Relaxed crystal structures

NbGe2 (I4/mmm), relaxed in r2SCAN:
{"group": "I4/mmm", "cell": {"a": 3.387, "c": 8.508}, "sites": [["Nb", "2a", 0, 0, 0], ["Ge", "4e", 0, 0, 0.3364]]}

Y2Nb3Ge4 (Pnma), relaxed in r2SCAN:
{"group": "Pnma", "cell": {"a": 6.995, "b": 13.546, "c": 7.182}, "sites": [["Nb", "4c", 0.335, 0.25, 0.986], ["Y", "8d", -0.0028, 0.0955, 0.1742], ["Nb", "8d", 0.3406, 0.8732, 0.1726], ["Ge", "4c", 0.1948, 0.25, 0.3651], ["Ge", "4c", 0.9594, 0.25, 0.878], ["Ge", "8d", 0.1738, 0.9585, 0.4612]]}

Nb16Co15Ge16 (I-43m), relaxed in r2SCAN:
{"group": "I-43m", "cell": {"a": 11.302}, "sites": [["Nb", "8c", 0.1158, 0.1158, 0.1158], ["Nb", "24g", 0.3752, 0.3752, 0.1237], ["Ge", "8c", 0.3734, 0.3734, 0.3734], ["Ge", "24g", 0.1252, 0.1252, 0.3726], ["Co", "6b", 0, 0.5, 0.5], ["Co", "24g", 0.2491, 0.2491, 0]]}

NbCoGe (F-43m), relaxed in PBEsol:
{"group": "F-43m", "cell": {"a": 5.643}, "sites": [["Nb", "4a", 0, 0, 0], ["Ge", "4b", 0.5, 0.5, 0.5], ["Co", "4c", 0.25, 0.25, 0.25]]}

Nb16Co15Ge16 (Pmm2), relaxed in r2SCAN:
{"group": "Pmm2", "cell": {"a": 3.995, "b": 15.972, "c": 11.316}, "sites": [["Co", "1a", 0, 0, 0.5], ["Co", "2g", 0, 0.248, -0.0001], ["Co", "2g", 0, 0.249, 0.4997], ["Co", "1b", 0, 0.5, -0.0003], ["Co", "1b", 0, 0.5, 0.4996], ["Co", "2h", 0.5, 0.1238, 0.2481], ["Co", "2h", 0.5, 0.1231, 0.7522], ["Co", "2h", 0.5, 0.374, 0.2492], ["Co", "2h", 0.5, 0.3743, 0.75], ["Nb", "2g", 0, 0.1159, 0.115], ["Nb", "2g", 0, 0.1242, 0.6248], ["Nb", "2g", 0, 0.3738, 0.1241], ["Nb", "2g", 0, 0.3744, 0.6248], ["Nb", "1c", 0.5, 0, 0.3758], ["Nb", "1c", 0.5, 0, 0.8912], ["Nb", "2h", 0.5, 0.2489, 0.3742], ["Nb", "2h", 0.5, 0.2487, 0.8759], ["Nb", "1d", 0.5, 0.5, 0.3742], ["Nb", "1d", 0.5, 0.5, 0.8749], ["Ge", "1c", 0.5, 0, 0.1264], ["Ge", "1c", 0.5, 0, 0.6278], ["Ge", "2h", 0.5, 0.247, 0.1246], ["Ge", "2h", 0.5, 0.2488, 0.6254], ["Ge", "1d", 0.5, 0.5, 0.1248], ["Ge", "1d", 0.5, 0.5, 0.6248], ["Ge", "2g", 0, 0.1245, 0.3717], ["Ge", "2g", 0, 0.1225, 0.8749], ["Ge", "2g", 0, 0.3745, 0.3745], ["Ge", "2g", 0, 0.3742, 0.8751]]}
